Relaxed surfaces of ZnMgO2 (Pna21)

Miller indices refer to the conventional cell with roughly a = 5.6 Å, b = 6.5 Å, c = 5.1 Å. A slab's termination, or an adsorbate's site, needn't be the most stable one. Unless it was free, the lattice is the bulk crystal's, which may come from another functional.

A (100) slab (8 Mg, 16 O and 8 Zn atoms), relaxed in r2SCAN:
32
Lattice="5.1535 0 0 0 6.4948 0 0 0 23.7618" pbc="T T F"
O 4.55 2.426 7.243
O 4.539 5.697 7.211
Mg 2.67 5.667 7.332
Zn 2.731 2.428 7.555
Zn 5.12 4.078 8.027
O 1.96 0.778 8.122
Mg 5.149 0.799 8.069
O 1.966 4.073 8.138
O 4.553 0.82 9.986
Mg 2.563 4.078 10.037
O 4.53 4.058 10.004
Zn 2.582 0.804 10.061
O 1.958 2.448 10.936
Mg 5.134 2.441 10.918
Zn 5.128 5.682 10.915
O 1.966 5.682 10.966
Zn 2.551 2.434 12.846
O 4.543 2.435 12.796
Mg 2.558 5.688 12.844
O 4.535 5.695 12.826
Mg 5.14 0.831 13.725
Zn 0.005 4.052 13.7
O 1.953 0.811 13.758
O 1.976 4.067 13.776
O 4.542 0.826 15.624
O 4.537 4.025 15.64
Zn 2.544 0.83 15.734
Mg 2.573 4.046 15.693
Zn 0.154 5.676 16.207
Mg 0.093 2.419 16.43
O 1.973 5.673 16.519
O 1.962 2.45 16.55

A (110) slab (12 Mg, 24 O and 12 Zn atoms), relaxed in r2SCAN with the first 16 atoms held:
48
Lattice="5.1535 0 0 0 8.6048 0 0 0 26.405" pbc="T T F"
Zn 0.001 4.022 11.427
O 1.989 4.029 11.42
Zn 2.578 2.184 11.79
O 4.566 2.177 11.797
Zn 0.001 7.097 12.493
O 1.989 7.09 12.5
Mg 2.577 5.247 12.839
O 4.554 5.251 12.86
Mg 0 1.584 13.575
O 1.977 1.563 13.568
Mg 2.577 8.324 13.903
O 4.554 8.345 13.91
Mg 0 4.662 14.639
O 1.977 4.658 14.618
Zn 2.578 2.811 14.985
O 4.566 2.819 14.978
O 1.951 0.326 7.174
Zn 0.12 0.154 7.401
O 4.518 7.065 7.576
Zn 2.678 7.308 7.735
O 1.962 3.414 8.278
Mg 2.57 1.616 8.48
Zn 0.137 3.305 8.502
O 4.536 1.543 8.579
Mg 5.153 6.444 9.292
O 1.961 6.464 9.331
Mg 2.57 4.622 9.618
O 4.529 4.631 9.66
O 1.982 0.969 10.325
Mg 5.152 0.938 10.39
Zn 2.575 7.737 10.734
O 4.566 7.701 10.71
O 1.989 7.732 15.683
Zn 5.148 7.709 15.69
Zn 2.586 5.892 16.036
O 4.569 5.865 16.087
O 1.974 2.21 16.755
Zn 5.136 2.233 16.788
Mg 2.573 0.387 17.087
O 4.545 0.365 17.105
Mg 5.141 5.242 17.928
O 1.966 5.262 17.863
Mg 2.665 3.476 18.016
O 4.543 3.422 18.169
Mg 0.074 8.264 18.779
O 1.956 8.417 18.833
Zn 2.705 6.708 18.938
O 4.537 6.562 19.205

A (010) slab (8 Mg, 16 O and 8 Zn atoms), relaxed in r2SCAN:
32
Lattice="5.1535 0 0 0 5.6445 0 0 0 25.7074" pbc="T T F"
O 1.955 3.271 7.174
O 4.529 5.178 7.194
Mg 2.65 5.038 7.278
Zn 0.113 3.478 7.423
O 1.967 0.452 8.759
Mg 5.144 0.505 8.755
Zn 2.566 2.338 8.757
O 4.548 2.36 8.827
O 1.968 3.278 10.429
Zn 2.571 5.167 10.412
O 4.56 5.185 10.39
Mg 5.143 3.312 10.45
O 1.979 0.455 12.046
Zn 5.145 0.462 12.027
Mg 2.565 2.326 12.042
O 4.542 2.348 12.047
O 1.979 3.277 13.662
Zn 5.145 3.284 13.68
Mg 2.565 5.148 13.665
O 4.542 5.17 13.66
O 1.968 0.456 15.279
Mg 5.143 0.489 15.257
Zn 2.571 2.345 15.295
O 4.56 2.362 15.318
O 1.967 3.274 16.949
O 4.548 5.182 16.881
Mg 5.144 3.327 16.952
Zn 2.566 5.16 16.951
Zn 0.113 0.656 18.285
Mg 2.65 2.215 18.429
O 1.955 0.449 18.533
O 4.529 2.356 18.514

A (120) slab (16 Mg, 32 O and 16 Zn atoms), relaxed in r2SCAN:
64
Lattice="5.1535 0 0 0 13.024 0 0 0 23.7263" pbc="T T F"
O 1.98 1.643 7.212
O 1.98 4.891 7.233
O 1.961 8.142 7.226
O 1.959 11.415 7.207
Mg 0.095 8.159 7.392
Mg 0.085 11.434 7.374
Zn 0.163 1.647 7.513
Zn 0.17 4.898 7.523
Zn 2.55 0.01 8.035
Mg 2.582 3.265 8.033
Mg 2.569 6.522 8.04
Zn 2.536 9.779 8.024
O 4.544 0.022 8.148
O 4.531 6.533 8.118
O 4.544 9.798 8.086
O 4.536 3.271 8.169
O 1.951 0.01 9.999
O 1.962 3.283 9.961
Zn 0.004 6.536 10.046
O 1.974 6.535 9.963
O 1.964 9.773 9.99
Zn 5.15 9.788 10.011
Mg 5.137 0.025 10.054
Mg 5.146 3.287 10.073
Zn 2.551 1.651 10.888
O 4.541 1.653 10.939
Zn 2.555 4.913 10.9
Mg 2.556 8.151 10.894
O 4.534 8.165 10.943
Mg 2.551 11.397 10.884
O 4.527 11.414 10.929
O 4.546 4.914 10.955
O 1.964 1.654 12.787
Zn 5.127 1.657 12.838
O 1.95 4.917 12.797
Mg 5.128 4.935 12.843
O 1.957 8.166 12.783
Mg 5.133 8.181 12.832
O 1.969 11.418 12.771
Zn 5.132 11.418 12.826
Mg 2.569 0.021 13.654
Mg 2.56 3.283 13.672
O 4.527 3.298 13.728
Zn 2.574 6.544 13.715
O 4.541 6.558 13.736
Zn 2.58 9.796 13.681
O 4.538 0.024 13.765
O 4.55 9.797 13.763
O 1.959 0.037 15.558
O 1.967 3.286 15.579
O 1.967 6.534 15.64
O 1.955 9.798 15.609
Mg 0.005 0.042 15.693
Zn 5.127 3.298 15.691
Zn 5.113 6.553 15.703
Mg 5.145 9.81 15.686
Zn 2.74 1.66 16.214
Zn 2.746 11.434 16.203
Mg 2.672 8.172 16.335
Mg 2.661 4.897 16.352
O 4.556 1.665 16.514
O 4.536 4.916 16.52
O 4.537 8.189 16.5
O 4.557 11.44 16.494

A (210) slab (16 Mg, 32 O and 16 Zn atoms), relaxed in r2SCAN with the first 24 atoms held:
64
Lattice="5.1535 0 0 0 14.163 0 0 0 24.2737" pbc="T T F"
Mg 2.577 13.984 10.396
O 4.554 13.981 10.418
Zn 0.001 1.69 10.623
O 1.989 1.681 10.627
Zn 2.578 5.422 11.063
O 4.566 5.413 11.067
Zn 0.001 7.284 11.27
O 1.989 7.293 11.265
Zn 2.578 11.016 11.71
O 4.566 11.025 11.706
Mg 0 12.884 11.937
O 1.977 12.887 11.915
Mg 2.577 2.436 12.337
O 4.554 2.454 12.35
Mg 0 4.313 12.584
O 1.977 4.295 12.572
Mg 2.577 8.027 12.984
O 4.554 8.025 13.006
Zn 0.001 9.896 13.212
O 1.989 9.887 13.215
Zn 2.578 13.628 13.652
O 4.566 13.619 13.656
Zn 0.001 1.327 13.858
O 1.989 1.336 13.854
O 4.541 0.247 7.171
Mg 2.662 0.312 7.292
O 1.969 2.074 7.393
Mg 0.087 1.956 7.542
O 4.532 5.743 7.85
Mg 2.649 5.86 7.938
O 1.955 7.61 8.07
Zn 0.112 7.417 8.269
O 4.544 11.389 8.523
Zn 5.121 13.216 8.576
O 1.974 13.256 8.636
Zn 2.708 11.495 8.754
Zn 2.568 2.807 9.088
O 4.556 2.821 9.12
O 1.97 4.675 9.318
Mg 5.15 4.66 9.339
Mg 2.571 8.397 9.714
O 4.539 8.419 9.766
O 1.96 10.245 9.987
Mg 5.152 10.274 9.961
Zn 2.561 5.055 14.338
O 4.54 5.058 14.282
O 1.961 6.928 14.497
Mg 5.149 6.894 14.545
O 4.533 10.651 14.939
Mg 2.568 10.654 14.96
O 1.95 12.491 15.14
Mg 5.141 12.495 15.203
Zn 0.123 3.826 15.534
Mg 2.556 2.117 15.64
O 4.531 2.069 15.649
O 1.957 3.938 15.765
Zn 2.679 7.86 16.049
O 4.521 7.638 16.214
Zn 0.099 9.36 16.2
O 1.941 9.538 16.414
Zn 2.68 13.467 16.651
O 4.52 13.269 16.846
Mg 0.065 0.844 17.009
O 1.94 0.963 17.068

A (320) slab (28 Mg, 56 O and 28 Zn atoms), relaxed in r2SCAN with the first 64 atoms held:
112
Lattice="5.1535 0 0 0 22.5185 0 0 0 25.7456" pbc="T T F"
Zn 2.578 0.498 10.435
O 4.566 0.49 10.44
Zn 0.001 2.371 10.426
O 1.989 2.38 10.421
Zn 2.578 6.129 10.434
O 4.566 6.138 10.43
Mg 0 8.012 10.445
O 1.977 8.012 10.423
Mg 2.577 11.747 10.416
O 4.554 11.767 10.426
Mg 0 13.641 10.446
O 1.977 13.621 10.435
Mg 2.577 17.376 10.416
O 4.554 17.376 10.438
Zn 0.001 19.259 10.427
O 1.989 19.25 10.432
Mg 2.577 3.307 12.044
O 1.989 10.829 12.049
Mg 2.577 20.197 12.044
O 4.554 3.307 12.066
Zn 0.001 5.19 12.055
O 1.989 5.181 12.06
Zn 2.578 8.948 12.063
O 4.566 8.939 12.068
Zn 0.001 10.821 12.054
Zn 2.578 14.579 12.062
O 4.566 14.587 12.058
Mg 0 16.461 12.073
O 1.977 16.461 12.051
O 4.554 20.216 12.054
Mg 0 22.09 12.074
O 1.977 22.071 12.063
Zn 2.578 0.509 13.69
O 4.566 0.518 13.686
Mg 0 2.392 13.701
O 1.977 2.392 13.679
Mg 2.577 6.128 13.672
O 4.554 6.147 13.682
Mg 0 8.021 13.702
O 1.977 8.002 13.691
Mg 2.577 11.757 13.672
O 4.554 11.756 13.694
Zn 0.001 13.639 13.683
O 1.989 13.63 13.688
Zn 2.578 17.397 13.691
O 4.566 17.389 13.696
Zn 0.001 19.27 13.682
O 1.989 19.279 13.677
Zn 2.578 3.328 15.319
O 4.566 3.319 15.324
Zn 0.001 5.201 15.31
O 1.989 5.21 15.305
Zn 2.578 8.959 15.318
O 4.566 8.968 15.314
Mg 0 10.841 15.329
O 1.977 10.842 15.307
Mg 2.577 14.577 15.3
O 4.554 14.596 15.31
Mg 0 16.47 15.33
O 1.977 16.451 15.319
Mg 2.577 20.206 15.3
O 4.554 20.206 15.322
Zn 0.001 22.089 15.311
O 1.989 22.08 15.316
O 4.525 0.478 7.206
O 1.949 2.348 7.211
O 4.52 6.102 7.221
O 1.954 8.007 7.189
Mg 2.65 0.604 7.251
Zn 0.11 2.175 7.427
Zn 2.68 6.305 7.418
Zn 0.121 7.797 7.372
Mg 2.572 9.009 8.729
O 1.966 22.066 8.746
Mg 2.568 3.308 8.753
O 4.53 3.32 8.813
O 1.958 5.167 8.814
Mg 5.148 5.164 8.794
O 4.54 8.942 8.786
O 1.961 16.457 8.829
Mg 5.144 22.019 8.76
O 1.979 10.816 8.863
O 4.538 14.558 8.853
O 4.559 20.195 8.863
Zn 0.15 10.687 9.037
Zn 2.694 14.747 9.023
Zn 0.117 16.272 9.006
Zn 2.723 20.333 9.053
Zn 0.146 13.503 16.682
Zn 2.705 17.606 16.697
Mg 2.679 0.571 16.783
Mg 0.081 19.192 16.833
O 4.558 0.496 16.894
Mg 2.578 6.167 16.929
O 1.981 8.016 16.946
O 1.984 13.64 16.871
O 4.549 17.435 16.888
O 1.966 19.318 16.912
Mg 5.144 2.329 17.009
O 1.97 2.353 16.975
O 4.549 6.151 16.951
Zn 5.148 8.033 16.974
Zn 2.551 11.819 17.044
O 4.558 11.769 16.993
Zn 2.71 3.564 18.308
Mg 0.082 5.12 18.444
Mg 2.669 9.058 18.411
O 4.544 3.369 18.527
O 1.962 5.262 18.531
Mg 0.092 10.716 18.471
O 4.551 8.956 18.573
O 1.971 10.799 18.581

A (110) slab (24 Mg, 48 O and 24 Zn atoms), relaxed in r2SCAN:
96
Lattice="5.1535 0 0 0 17.2097 0 0 0 27.478" pbc="T T F"
O 1.955 0.32 7.16
Zn 0.127 0.141 7.405
O 4.516 15.663 7.587
Zn 2.676 15.91 7.742
O 1.966 3.406 8.276
O 1.943 11.934 8.288
Mg 2.573 1.61 8.469
Zn 0.149 3.287 8.536
Zn 0.103 11.797 8.54
O 4.537 1.532 8.577
O 4.519 10.075 8.643
Mg 2.634 10.221 8.681
O 1.96 6.501 9.339
O 1.958 15.044 9.322
Mg 5.145 15.011 9.297
Mg 0.083 6.45 9.492
Mg 2.563 4.683 9.568
O 4.533 4.661 9.635
Mg 2.562 13.196 9.598
O 4.528 13.201 9.669
O 1.976 0.942 10.301
Mg 5.147 0.905 10.38
O 1.956 9.54 10.37
Mg 5.138 9.519 10.394
Zn 2.555 7.685 10.72
Zn 2.568 16.317 10.734
O 4.56 16.279 10.715
O 4.544 7.699 10.764
O 1.982 4.036 11.388
O 1.978 12.642 11.419
Zn 0.006 4.007 11.453
Zn 5.147 12.616 11.467
Zn 2.559 2.184 11.734
O 4.56 2.159 11.768
Zn 2.568 10.793 11.779
O 4.554 10.768 11.799
Zn 0 7.091 12.543
O 1.976 7.086 12.528
O 1.98 15.706 12.511
Zn 5.144 15.7 12.51
Mg 2.566 5.243 12.818
Mg 2.568 13.859 12.831
O 4.545 5.234 12.86
O 4.544 13.858 12.878
O 1.973 1.568 13.54
Mg 5.145 1.575 13.562
O 1.964 10.167 13.552
Mg 5.145 10.182 13.573
Mg 2.568 8.331 13.905
O 4.54 8.346 13.926
Mg 2.568 16.938 13.916
O 4.55 16.945 13.938
O 1.967 4.655 14.6
Mg 5.145 4.655 14.647
O 1.968 13.279 14.618
Mg 5.143 13.27 14.66
Zn 2.577 11.422 14.935
O 4.553 11.427 14.95
Zn 2.568 2.813 14.968
O 4.557 2.807 14.967
O 1.977 7.745 15.679
Zn 5.145 7.72 15.699
Zn 5.136 16.329 15.744
O 1.983 16.354 15.71
Zn 2.57 5.897 16.011
Zn 2.583 14.506 16.025
O 4.555 5.872 16.059
O 4.559 14.477 16.09
Zn 5.145 2.196 16.744
O 1.967 10.815 16.714
O 1.983 2.234 16.763
Zn 5.132 10.828 16.758
Mg 2.57 0.398 17.098
Mg 2.561 8.995 17.084
O 4.533 8.973 17.108
O 4.552 0.362 17.177
O 1.952 5.313 17.809
O 1.957 13.852 17.843
Mg 5.139 5.317 17.88
Mg 5.14 13.83 17.91
Mg 2.66 12.063 17.986
O 4.537 12.012 18.139
Mg 2.568 3.502 18.181
O 4.534 3.469 18.156
Mg 0.058 8.292 18.797
O 1.942 8.438 18.835
Zn 2.68 6.717 18.938
Zn 2.726 15.226 18.942
O 1.96 16.981 18.901
Mg 5.15 16.904 19.009
O 4.52 6.579 19.19
O 4.543 15.107 19.202
Zn 0.099 2.603 19.736
O 1.939 2.85 19.891
Zn 2.704 1.163 20.073
O 4.531 0.984 20.318

A (210) slab (32 Mg, 64 O and 32 Zn atoms), relaxed in r2SCAN:
128
Lattice="5.1535 0 0 0 28.326 0 0 0 24.9211" pbc="T T F"
O 4.532 0.255 7.148
Mg 2.653 0.321 7.275
O 1.958 2.079 7.401
Mg 0.076 1.959 7.545
O 4.52 5.744 7.799
O 4.527 19.956 7.845
Mg 2.637 5.874 7.895
Mg 2.652 20.08 7.927
O 1.942 7.622 8.037
O 1.949 21.817 8.109
Zn 0.102 7.414 8.236
Zn 0.109 21.607 8.31
O 4.518 11.392 8.505
O 4.537 25.557 8.52
Zn 5.116 27.382 8.541
O 1.966 27.44 8.633
Zn 2.679 11.579 8.738
O 1.943 13.299 8.727
Zn 2.705 25.683 8.785
Zn 0.104 13.063 8.904
Zn 2.556 2.826 9.087
O 4.545 2.822 9.128
O 4.533 16.959 9.194
O 1.956 4.695 9.281
Mg 5.138 4.669 9.289
O 1.96 18.85 9.276
Mg 5.14 18.779 9.257
Zn 2.702 17.096 9.457
Mg 2.562 8.426 9.669
O 4.529 8.409 9.739
Mg 2.572 22.59 9.753
O 4.537 22.59 9.817
Mg 5.146 10.25 9.938
O 1.96 10.27 9.981
Mg 0.001 24.443 9.952
O 1.96 24.435 10.02
Mg 2.573 14.037 10.398
Mg 2.561 28.2 10.386
O 4.537 28.157 10.379
O 4.536 13.977 10.464
O 1.971 1.716 10.643
Zn 5.136 1.682 10.639
Zn 5.137 15.849 10.627
O 1.962 15.864 10.705
O 4.548 5.432 11.007
Zn 2.559 5.452 11.023
O 4.562 19.559 11.029
Zn 2.577 19.618 11.067
O 1.978 7.329 11.223
Zn 5.147 7.294 11.267
Zn 5.145 21.424 11.308
O 1.982 21.471 11.291
Zn 2.573 11.02 11.73
O 4.563 11.006 11.684
O 4.558 25.186 11.69
Zn 2.579 25.19 11.764
O 1.972 12.898 11.919
O 1.967 27.067 11.881
Mg 5.138 27.052 11.889
Mg 5.145 12.866 11.979
Mg 2.56 2.46 12.362
O 4.543 2.453 12.374
Mg 2.566 16.588 12.428
O 4.537 16.587 12.401
O 1.96 4.325 12.521
Mg 5.143 4.324 12.493
O 1.966 18.459 12.547
Mg 5.136 18.452 12.559
Mg 2.568 8.046 12.943
O 4.548 8.014 13.002
Mg 2.561 22.185 13.032
O 4.544 22.171 13.04
O 1.986 9.905 13.237
Zn 5.15 9.892 13.191
Zn 0.002 24.048 13.157
O 1.981 24.052 13.231
Zn 2.569 27.814 13.613
O 4.559 27.767 13.631
Zn 2.57 13.618 13.654
O 4.554 13.583 13.698
Zn 0 1.294 13.854
O 1.986 1.352 13.893
O 1.972 15.48 13.915
Zn 5.136 15.459 13.899
O 4.539 5.048 14.216
Zn 2.56 5.063 14.294
Zn 2.559 19.229 14.282
O 4.547 19.195 14.278
O 1.959 6.934 14.457
Mg 5.149 6.875 14.523
Mg 5.137 21.037 14.535
O 1.96 21.08 14.542
O 4.537 10.642 14.94
O 4.536 24.802 14.901
Mg 2.569 10.661 14.984
Mg 2.578 24.794 14.969
O 1.96 26.648 15.104
O 1.952 12.503 15.182
Mg 5.149 26.648 15.168
Mg 5.139 12.485 15.252
Zn 0.125 3.816 15.465
O 4.537 2.062 15.645
Mg 2.561 16.242 15.632
O 4.533 16.217 15.64
Mg 2.563 2.133 15.664
O 1.956 3.953 15.728
O 1.968 18.09 15.793
Zn 5.133 18.086 15.834
Zn 2.681 7.849 16.017
Zn 0.128 23.555 16.136
O 4.52 7.613 16.194
Zn 0.103 9.332 16.184
O 4.543 21.797 16.288
O 1.941 9.52 16.416
Zn 2.539 21.856 16.38
O 1.96 23.68 16.401
Zn 2.686 27.631 16.611
Zn 2.679 13.497 16.685
O 4.526 27.421 16.812
O 4.519 13.289 16.884
Mg 0.075 0.831 16.994
Mg 0.061 15.037 17.026
O 1.95 0.956 17.077
O 1.943 15.168 17.123
Mg 2.653 18.953 17.376
O 4.534 18.833 17.52
Mg 0.076 20.591 17.646
O 1.955 20.657 17.773
